Relaxed structures from a DFT study of these cases, among others:
- tricarbonyl(2,3-dimethylbutadiene)ruthenium adsorbed on a full inhibitor layer of ethanol (bound by EtOH → C2H5O* + ½ H2; 5.7 per nm²) on bare Ru(0001)
- the reaction Ru(dmbd)(CO)3 → Ru(dmbd)(CO)2* + CO* (Ru(dmbd)(CO)3 = tricarbonyl(2,3-dimethylbutadiene)ruthenium) at a full inhibitor layer of ethanol (bound by EtOH → C2H5O* + ½ H2; 5.7 per nm²) on bare Ru(0001)
- the reaction Ru(dmbd)(CO)3 → C9H9O3Ru* + H* (by C-H scission; Ru(dmbd)(CO)3 = tricarbonyl(2,3-dimethylbutadiene)ruthenium) at a full inhibitor layer of ethanol (bound by EtOH → C2H5O* + ½ H2; 5.7 per nm²) on bare Ru(0001)
- the reaction [C2H5O]* + Ru(dmbd)(CO)3 → [C2H5O]Ru(dmbd)(CO)2* + CO (Ru(dmbd)(CO)3 = tricarbonyl(2,3-dimethylbutadiene)ruthenium) at a full inhibitor layer of ethanol (bound by EtOH → C2H5O* + ½ H2; 5.7 per nm²) on bare Ru(0001)
- tricarbonyl(2,3-dimethylbutadiene)ruthenium adsorbed on a full inhibitor layer of ethanol (bound by EtOH → C2H5O* + ½ H2; 5.7 per nm²), less one molecule per cell, on bare Ru(0001)
- the reaction [C2H5O]* + Ru(dmbd)(CO)3 → [C2H5O]Ru(dmbd)(CO)2* + CO (Ru(dmbd)(CO)3 = tricarbonyl(2,3-dimethylbutadiene)ruthenium) at a full inhibitor layer of ethanol (bound by EtOH → C2H5O* + ½ H2; 5.7 per nm²), less one molecule per cell, on bare Ru(0001)
- the reaction Ru(dmbd)(CO)3 → Ru(dmbd)(CO)2* + CO* (Ru(dmbd)(CO)3 = tricarbonyl(2,3-dimethylbutadiene)ruthenium) at a full inhibitor layer of ethanol (bound by EtOH → C2H5O* + ½ H2; 5.7 per nm²), less one molecule per cell, on bare Ru(0001)
- the reaction Ru(dmbd)(CO)3 → Ru(dmbd)(CO)3* (between the inhibitors; Ru(dmbd)(CO)3 = tricarbonyl(2,3-dimethylbutadiene)ruthenium) at a full inhibitor layer of ethanol (bound by EtOH → C2H5O* + ½ H2; 5.7 per nm²), less one molecule per cell, on bare Ru(0001)

They can include metastable forms and reference structures, such as a clean host or a free molecule. Learned potentials proposed many of the starting structures, and made any amorphous part.

A slab (C24H50O10Ru101), relaxed in r2SCAN+rVV10 with the first 50 atoms held:
185
Lattice="13.485 0 0 -6.7425 11.6784 0 0 0 30" pbc="T T F"
Ru 0 1.557 6
Ru 2.697 1.557 6
Ru 5.394 1.557 6
Ru 8.091 1.557 6
Ru 10.788 1.557 6
Ru -1.349 3.893 6
Ru 1.348 3.893 6
Ru 4.045 3.893 6
Ru 6.742 3.893 6
Ru 9.439 3.893 6
Ru -2.697 6.229 6
Ru 0 6.229 6
Ru 2.697 6.229 6
Ru 5.394 6.229 6
Ru 8.091 6.229 6
Ru -4.046 8.564 6
Ru -1.349 8.564 6
Ru 1.348 8.564 6
Ru 4.045 8.564 6
Ru 6.742 8.564 6
Ru -5.394 10.9 6
Ru -2.697 10.9 6
Ru 0 10.9 6
Ru 2.697 10.9 6
Ru 5.394 10.9 6
Ru 1.348 0.779 8.126
Ru 4.045 0.779 8.126
Ru 6.742 0.779 8.126
Ru 9.439 0.779 8.126
Ru 12.136 0.779 8.126
Ru 0 3.114 8.126
Ru 2.697 3.114 8.126
Ru 5.394 3.114 8.126
Ru 8.091 3.114 8.126
Ru 10.788 3.114 8.126
Ru -1.349 5.45 8.126
Ru 1.348 5.45 8.126
Ru 4.045 5.45 8.126
Ru 6.742 5.45 8.126
Ru 9.439 5.45 8.126
Ru -2.697 7.786 8.126
Ru 0 7.786 8.126
Ru 2.697 7.786 8.126
Ru 5.394 7.786 8.126
Ru 8.091 7.786 8.126
Ru -4.046 10.121 8.126
Ru -1.349 10.121 8.126
Ru 1.348 10.121 8.126
Ru 4.045 10.121 8.126
Ru 6.742 10.121 8.126
Ru 10.787 1.553 10.22
Ru -1.364 3.894 10.246
Ru 1.359 3.889 10.233
Ru 4.044 3.891 10.224
Ru 6.739 3.877 10.247
Ru -0.001 6.233 10.241
Ru 5.388 6.226 10.238
Ru 8.104 6.217 10.212
Ru -1.346 8.555 10.246
Ru -2.713 10.896 10.231
Ru 0.022 10.901 10.248
Ru 0.011 1.548 10.259
Ru 8.1 1.543 10.257
Ru 2.68 1.551 10.268
Ru 5.406 1.568 10.25
Ru 9.446 3.905 10.259
Ru -2.697 6.225 10.282
Ru 2.702 6.257 10.293
Ru -4.048 8.566 10.255
Ru 1.355 8.57 10.253
Ru 4.024 8.572 10.281
Ru 6.745 8.567 10.26
Ru -5.379 10.913 10.277
Ru 2.691 10.879 10.283
Ru 5.396 10.898 10.256
Ru 1.349 0.825 12.349
Ru 4.08 0.76 12.275
Ru 6.734 0.774 12.318
Ru 9.454 0.782 12.316
Ru 12.097 0.823 12.263
Ru 2.752 3.129 12.279
Ru 5.394 3.133 12.306
Ru 8.059 3.077 12.271
Ru 10.76 3.09 12.301
Ru 0.015 3.17 12.271
Ru -1.328 5.411 12.298
Ru 1.305 5.442 12.287
Ru 4.063 5.388 12.285
Ru 6.807 5.445 12.258
Ru 9.404 5.436 12.327
Ru 5.421 7.733 12.285
Ru 8.08 7.739 12.264
Ru -0.041 7.779 12.303
Ru -2.714 7.861 12.311
Ru -4.022 10.056 12.335
Ru 6.765 10.119 12.293
Ru -1.329 10.167 12.253
Ru 1.355 10.087 12.45
Ru 4.115 10.165 12.38
Ru 2.731 7.748 12.577
O 5.405 0.014 13.81
O 10.817 1.583 13.833
O 3.933 3.936 13.881
O -0.032 4.638 13.874
O 7.989 5.911 13.937
O -3.157 9.047 14.045
C 3.925 7.777 14.109
C 1.06 8.73 14.063
H 6.497 9.637 14.125
O 1.127 1.194 14.303
O 5.058 7.422 14.447
O 0.016 8.107 14.391
O 4.526 10.333 14.428
H 6.264 11.391 14.61
C 5.876 10.375 14.769
H 8.501 8.528 14.888
H 3.032 0.898 15.042
H 7.75 4.151 14.981
H -3.703 7.333 15.04
Ru 2.704 9.179 14.984
H 2.491 4.721 15.084
H -2.36 4.997 15.101
C 7.526 5.219 15.103
H 6.441 5.325 15.121
C -3.907 8.405 15.08
H -4.776 11.191 15.149
C 1.987 0.61 15.243
C 3.335 4.028 15.176
C -1.078 11.578 15.197
C 10.827 1.543 15.26
H 6.471 1.883 15.335
C -0.29 4.467 15.268
H -0.13 11.044 15.28
H 8.739 1.969 15.425
H 2.93 3.042 15.419
H 10.747 0.493 15.54
H -0.441 3.4 15.451
H 9.775 3.4 15.522
H -1.306 6.35 15.515
H 11.798 1.922 15.597
H -1.868 10.958 15.631
C -1.486 5.287 15.693
H 4.771 1.758 15.8
C 9.685 2.354 15.817
H 0.602 4.768 15.821
C 5.738 1.257 15.852
H 4.627 5.519 16.033
C 4.298 4.5 16.238
C 6.229 9.921 16.174
H 5.174 3.854 16.293
H 6.015 8.866 16.317
H -0.544 8.991 16.347
H 7.294 10.088 16.338
H 9.198 5.679 16.408
C 8.109 5.752 16.391
C -3.548 8.941 16.449
H 1.645 11.556 16.417
H 7.822 6.793 16.543
H 0.573 6.889 16.469
H -3.702 10.019 16.515
C 1.582 1.03 16.646
C 2.211 10.647 16.59
H 2.145 6.114 16.732
H 4.186 7.439 16.699
H -2.507 8.724 16.685
H 1.638 2.115 16.757
H -1.704 5.129 16.754
C 3.602 8.346 16.783
H 0.553 0.729 16.853
H 6.025 1.167 16.903
H 9.665 2.294 16.909
C 2.197 8.229 16.879
C 1.487 9.469 16.887
H 5.681 10.513 16.911
C 1.494 6.926 17.048
H 3.199 10.812 17.002
H 3.802 4.485 17.213
H 7.717 5.164 17.226
H -4.173 8.462 17.209
C 0.018 9.439 17.166
H 4.096 9.146 17.316
H 2.234 0.573 17.397
H -0.373 10.432 17.369
H 1.243 6.76 18.103
H -0.152 8.822 18.053
